Relaxed surfaces of Cu3Mo2O9 (Pnma)

Miller indices refer to the conventional cell with roughly a = 7.7 Å, b = 6.9 Å, c = 14.6 Å. A slab's termination, or an adsorbate's site, needn't be the most stable one. Unless it was free, the lattice is the bulk crystal's, which may come from another functional.

A (110) slab (36 Cu, 24 Mo and 108 O atoms, net moment 1.8 μB), relaxed in r2SCAN with the first 94 atoms held:
168
Lattice="10.3536 0 0 0 14.5956 0 0 0 31.4303" pbc="T T F"
Mo 4.854 1.732 11.578
Cu 4.959 5.336 11.671
O 7.18 12.797 11.686
O 5.078 3.467 11.771
Cu 0.024 6.315 11.888
O 5.349 10.583 12.018
Mo 5.504 12.285 12.15
Cu 8.096 14.593 12.138
Mo 0.335 2.311 12.157
Cu 2.934 7.295 12.152
O 0.485 4.012 12.294
Cu 5.81 8.28 12.424
O 0.765 11.129 12.53
O 9.011 1.795 12.616
Cu 0.88 9.26 12.636
Mo 0.985 12.863 12.728
O 1.256 7.394 12.949
O 3.501 5.499 13.002
O 6.491 5.874 13.02
O 4.431 1.012 13.158
O 1.535 1.561 13.215
O 9.827 13.583 13.35
O 9.285 6.294 13.525
O 4.326 8.302 13.717
O 7.221 8.859 13.662
O 7.52 0.097 13.905
O 5.263 12.8 13.872
O 2.266 13.172 13.857
Mo 7.774 5.565 14.145
Cu 7.879 1.962 14.238
O 7.999 3.831 14.338
O 10.1 9.096 14.253
Cu 2.944 0.983 14.455
O 8.269 11.31 14.585
Cu 5.855 0.003 14.719
Mo 3.255 4.987 14.724
Cu 0.662 7.3 14.705
Mo 8.424 9.609 14.717
O 3.405 3.286 14.861
Cu 8.73 13.613 14.991
O 3.685 10.765 15.097
O 1.578 5.502 15.183
Cu 3.8 12.634 15.203
Mo 3.905 9.03 15.295
O 4.176 14.499 15.516
O 9.411 1.424 15.587
O 6.421 1.798 15.569
O 7.351 6.286 15.725
O 4.455 5.737 15.782
O 2.393 8.31 15.917
O 1.851 1.004 16.092
O 10.141 13.034 16.229
O 7.247 13.592 16.284
O 5.186 8.721 16.424
O 8.183 9.093 16.439
O 0.087 7.201 16.472
Mo 0.34 1.732 16.712
Cu 0.446 5.336 16.805
O 2.667 12.797 16.82
O 0.565 3.467 16.905
Cu 5.864 6.315 17.022
O 0.835 10.583 17.152
Mo 6.175 2.311 17.291
Cu 8.775 7.295 17.286
Mo 0.99 12.285 17.284
Cu 3.582 14.593 17.272
O 6.326 4.012 17.428
Cu 1.297 8.28 17.558
O 6.605 11.129 17.664
O 4.498 1.795 17.75
Cu 6.72 9.26 17.77
Mo 6.826 12.863 17.862
O 9.341 5.499 18.136
O 7.096 7.394 18.083
O 1.977 5.874 18.154
O 10.271 1.012 18.292
O 7.376 1.561 18.349
O 5.313 13.583 18.484
O 4.772 6.294 18.659
O 2.707 8.859 18.796
O 10.167 8.302 18.851
O 3.007 0.097 19.039
O 0.75 12.8 19.006
O 8.106 13.172 18.991
Mo 3.261 5.565 19.279
Cu 3.366 1.962 19.372
O 5.587 9.096 19.387
O 3.485 3.831 19.472
Cu 8.784 0.983 19.589
O 3.756 11.31 19.719
Cu 6.502 7.3 19.839
Cu 1.341 0.003 19.853
Mo 9.095 4.987 19.858
Mo 3.91 9.609 19.851
O 0.761 5.711 7.7
O 8.427 5.836 8.096
Cu 9.966 7.126 8.156
O 3.537 6.11 8.48
O 8.705 8.438 8.521
O 1.172 8.238 8.614
O 1.812 0.066 8.821
Mo 1.999 5.413 8.941
O 2.286 3.672 9.027
O 4.059 8.765 8.996
O 2.158 10.888 9.11
Cu 2.086 1.852 9.156
O 7.835 3.347 9.417
Cu 4.924 7.17 9.462
Mo 2.394 9.239 9.457
Mo 7.796 5.109 9.559
O 8.183 10.942 9.75
Cu 0.151 14.528 9.652
Cu 8.045 1.584 9.879
O 6.07 5.632 9.878
Mo 8.346 9.205 10.086
Cu 8.361 12.716 10.054
Cu 2.956 13.894 10.063
O 3.692 1.298 10.293
O 8.776 14.493 10.288
O 0.512 1.873 10.417
O 1.45 6.044 10.524
O 8.874 5.632 10.841
O 6.874 8.473 10.768
O 6.427 1.092 11.105
O 4.319 13.079 11.078
O 1.335 13.551 11.112
O 9.653 8.875 11.182
O 2.29 8.986 11.268
O 4.619 7.195 11.36
O 9.46 3.327 20.071
O 7.357 5.344 20.219
Cu 4.205 13.687 20.193
O 9.612 10.681 20.381
Cu 9.624 12.586 20.408
O 1.773 1.868 20.519
Mo 9.665 8.926 20.455
O 10.039 14.48 20.589
O 4.973 1.387 20.688
O 8.083 8.269 20.686
O 10.084 5.977 20.908
O 2.858 6.271 20.854
O 7.872 1 21.325
O 5.58 13.232 21.342
O 2.631 13.498 21.356
O 5.632 6.833 21.505
O 3.672 9.153 21.573
Cu 6.131 5.096 21.673
O 6.719 10.636 21.694
O 0.405 8.377 21.8
Mo 6.225 1.639 21.9
O 8.547 12.935 21.99
Cu 1.097 6.439 22.142
Mo 1.337 2.588 22.2
Cu 3.966 7.166 22.166
O 6.338 3.415 22.252
O 1.276 4.363 22.302
Mo 6.788 12.248 22.263
Cu 9.389 0.065 22.39
O 1.611 11.008 22.628
O 10.166 1.787 22.715
Cu 1.996 9.187 22.704
Mo 1.943 12.768 22.874
O 2.406 7.409 23.133
O 2.577 2.09 23.231
O 5.858 0.861 23.347
O 0.45 13.705 23.254
O 6.443 12.25 23.921
O 3.026 12.929 24.15

A (111) slab (36 Cu, 24 Mo and 108 O atoms, net moment 1.9 μB), relaxed in r2SCAN with the first 67 atoms held:
168
Lattice="10.3536 0 0 4.5132 15.4723 0 0 0 29.1875" pbc="T T F"
O 3.859 9.365 11.793
O 6.856 9.711 11.931
Cu 12.826 13.461 11.939
Cu 0.014 0.003 12.135
Cu 7.448 7.734 12.133
Cu 7.403 14.455 12.065
Cu 7.457 1.015 12.211
Cu 2.039 2.011 12.331
O 8.014 5.758 12.339
O 11.004 6.105 12.48
Cu 10.323 8.573 12.717
O 5.769 7.563 12.918
O 13.202 15.117 12.854
O 2.158 3.74 13.046
O 8.814 13.498 13.041
O 3.445 6.334 13.097
O 9.862 10.88 13.098
Cu 5.393 9.427 13.241
O 5.919 14.006 13.278
O 3.571 1.055 13.425
O 7.919 3.052 13.358
Mo 1.933 5.441 13.439
O 0.581 1.415 13.533
O 11.693 13.079 13.519
O 6.365 0.491 13.763
Mo 7.768 4.703 13.794
O 5.278 11.224 13.762
Mo 10.017 12.441 13.787
O 8.84 8.164 13.944
O 11.734 8.708 14.077
O 6.091 5.037 14.398
Cu 5.175 6.892 14.544
Mo 5.499 12.795 14.524
Cu 12.609 14.623 14.542
Mo 4.854 0.973 14.589
O 4.26 8.736 14.712
O 8.969 5.059 15.04
O 11.864 5.596 15.168
Mo 10.689 1.327 15.327
O 5.078 2.545 15.347
Mo 12.937 9.065 15.32
O 3.986 13.268 15.35
O 9.011 0.688 15.589
O 9.776 12.356 15.583
Mo 8.419 8.328 15.674
O 6.779 12.712 15.691
O 12.782 10.714 15.761
O 8.944 15.242 15.84
Cu 4.959 4.342 15.872
O 10.839 2.886 16.021
O 6.906 7.442 16.022
O 1.535 0.268 16.077
O 8.198 10.03 16.063
O 4.6 6.212 16.178
O 12.034 14.13 16.242
Cu 10.377 5.193 16.402
O 9.699 7.662 16.636
O 2.343 8.007 16.774
Cu 8.313 11.758 16.783
Cu 13.244 12.751 16.908
Cu 2.934 6.03 16.976
Cu 10.368 13.771 16.978
Cu 7.457 14.783 17.054
Cu 7.879 0.307 17.174
O 3.501 4.054 17.182
O 6.491 4.402 17.323
Cu 5.81 6.869 17.56
O 2.356 7.063 7.532
O 6.258 5.89 7.805
O 5.187 8.622 7.792
O 2.875 1.16 7.914
Cu 12.063 8.752 7.913
Cu 4.495 1.714 8.123
Cu 6.88 4.21 8.223
O 10.479 9.564 8.207
O 13.575 14.762 8.304
O 8.236 3.004 8.431
Cu 4.696 10.324 8.434
O 5.832 0.442 8.499
O 4.17 12.093 8.527
Mo 6.326 7.493 8.582
O 7.972 8.07 8.568
Cu 10.087 11.267 8.657
O 9.897 13.057 8.675
O 5.28 3.305 8.828
O 2.151 4.501 8.806
O 5.967 14.418 8.854
O 2.895 9.758 9.035
Mo 1.974 6.167 9.055
Mo 4.354 13.786 9.112
O 10.896 2.032 9.182
O 6.429 10.571 9.174
Cu 2.096 0.734 9.501
O 10.614 6.641 9.519
Cu 9.68 8.608 9.628
Mo 10.033 14.576 9.622
Mo 9.393 2.669 9.76
O 9.094 10.632 10.185
O 3.111 6.712 10.307
O 5.897 7.332 10.296
O 8.535 14.902 10.52
Mo 4.89 3.139 10.646
O 9.678 4.187 10.62
Mo 7.356 10.872 10.634
O 3.247 2.505 10.849
Mo 12.906 9.99 10.836
O 11.32 14.436 10.779
O 8.786 1.467 10.926
O 14.397 13.922 10.928
Cu 9.49 6.025 11.014
O 7.017 12.473 11.127
O 11.437 9.101 11.232
O 12.665 11.689 11.195
O 1.683 0.382 11.344
O 9.113 7.909 11.29
O 6.031 2.015 11.364
O 5.094 4.67 11.4
Cu 4.528 6.869 11.589
O 5.392 9.423 17.404
O 8.667 13.419 17.723
O 8.094 2.036 17.808
O 11.586 5.853 17.776
O 9.328 4.679 17.988
O 4.262 11.912 17.975
Cu 11.209 7.683 18.136
Mo 7.813 3.708 18.241
O 11.751 12.211 18.167
O 4.353 1.556 18.337
O 10.935 15.118 18.318
O 7.241 11.454 18.411
O 13.874 14.829 18.42
Mo 5.512 10.75 18.462
O 6.33 14.386 18.553
Mo 3.641 3.062 18.72
O 7.175 7.464 18.77
O 11.406 9.453 18.77
O 4.384 6.708 18.854
O 2.014 2.727 19.327
Cu 10.911 5.044 19.34
Mo 11.341 11.057 19.447
Cu 7.97 12.971 19.4
Mo 4.854 14.644 19.523
O 9.92 7.136 19.604
O 7.389 3.721 19.945
O 4.648 3.923 19.913
O 9.693 11.276 20.022
O 5.249 10.147 20.11
Mo 10.382 15.018 20.064
Mo 8.241 7.372 20.169
O 8.676 14.485 20.212
O 2.217 5.484 20.328
O 0.465 0.628 20.519
Cu 10.86 2.461 20.453
Mo 3.652 6.49 20.472
O 4.547 13.282 20.641
O 10.217 4.055 20.677
Cu 6.147 4.83 20.777
Cu 3.533 9.845 20.801
O 12.556 11.178 20.816
O 11.365 13.739 20.842
O 6.103 1.006 20.88
Cu 8.024 10.709 20.901
O 7.359 12.333 20.935
Cu 13.09 13.108 20.911
O 3.1 8.061 21.058
O 8.166 8.891 21.091
O 7.638 6.055 21.167
O 4.87 5.91 21.64
